Relaxed surfaces of W2N3 (Cm)

Miller indices refer to the conventional cell with roughly a = 5.0 Å, b = 8.6 Å, c = 5.3 Å, beta = 108.2°. A slab's termination, or an adsorbate's site, needn't be the most stable one. Unless it was free, the lattice is the bulk crystal's, which may come from another functional.

A (11-2) slab (30 N and 20 W atoms), relaxed in r2SCAN with the first 18 atoms held:
50
Lattice="4.9679 0 0 0.7972 8.7886 0 0 0 26.795" pbc="T T F"
N 4.983 4.018 11.168
N 1.65 0.149 11.521
W 3.255 7.009 11.782
N 2.364 5.133 11.955
N 4.123 1.322 12.35
W 0.79 8.197 12.621
N 4.949 6.267 12.77
W 0.787 4.348 13.086
N 1.592 2.548 13.233
W 2.439 0.672 13.362
N 2.476 7.543 13.658
N 4.111 3.674 14.011
W 4.918 1.745 14.272
N 4.824 8.658 14.445
N 1.616 4.847 14.84
W 2.453 2.933 15.111
N 1.645 1.004 15.26
W 3.247 7.873 15.576
N 4.896 2.535 7.267
N 1.431 7.781 7.344
W 0.851 0.951 7.82
N 2.388 4.323 8.113
W 1.577 6.188 8.228
W 3.214 2.405 8.336
N 2.486 0.605 8.791
N 4.942 5.44 8.99
W 0.783 3.47 9.264
N 4.881 1.582 9.494
N 2.454 6.593 9.859
W 3.287 4.666 10.087
N 2.488 2.786 10.252
W 3.295 0.821 10.592
N 4.896 7.809 10.751
W 0.759 5.929 10.884
N 4.068 6.073 15.675
W 4.913 4.205 15.846
N 4.14 2.273 16.148
N 1.612 7.218 16.454
W 2.438 5.287 16.773
N 1.556 3.426 16.956
N 4.026 8.343 17.375
W 4.958 6.428 17.524
N 4.156 4.56 17.711
W 4.994 2.379 17.902
N 0.789 0.725 18.089
N 1.546 5.84 18.548
W 2.324 7.662 18.466
W 4.001 0.089 19.088
N 3.7 1.963 19.178
N 3.532 7.75 19.922

A (130) slab (30 N and 20 W atoms), relaxed in r2SCAN with the first 20 atoms held:
50
Lattice="5.3419 0 0 -2.3556 8.3041 0 0 0 26.9906" pbc="T T F"
W 2.677 5.265 11.237
W 3.57 2.55 11.287
W 1.892 8.017 11.264
N 2.55 0.814 11.825
N 1.783 3.467 11.842
N 0.98 6.274 11.951
N -0.351 1.409 12.268
N -1.175 4.239 12.308
N -1.921 6.943 12.272
W -0.579 5.853 13.283
W 3.463 1.016 13.688
W 2.677 3.767 13.714
W 2 6.604 13.738
N 0.98 4.869 14.276
N 0.212 7.522 14.292
N 1.765 2.025 14.402
N 4.206 2.694 14.722
N 3.421 5.464 14.719
N 2.597 8.294 14.759
W 0.206 1.603 15.734
N -0.642 4.471 7.439
N -1.098 7.159 7.502
W 0.074 6.059 8.415
W 3.64 3.915 8.814
W 2.815 6.924 8.788
W 4.264 1.215 8.954
N 1.913 5.112 9.062
N 0.992 7.734 9.369
N 2.544 2.185 9.452
N -0.311 2.93 9.849
N -1.116 5.668 9.843
N 0.403 0.184 9.882
W 1 1.813 10.857
W 1.896 5.067 16.121
W 2.799 2.362 16.204
W 1.132 7.795 16.155
N 1.768 0.616 16.738
N 0.994 3.259 16.771
N 0.243 6.076 16.803
N 2.621 6.715 17.166
N 4.223 1.192 17.254
N 3.322 4.059 17.252
W -1.276 5.633 18.336
W 2.657 0.752 18.508
W 1.857 3.607 18.629
W 1.226 6.419 18.576
N 0.168 4.61 18.984
N -0.53 7.363 19.01
N 2.604 5.322 19.546
N 2.278 2.161 19.721
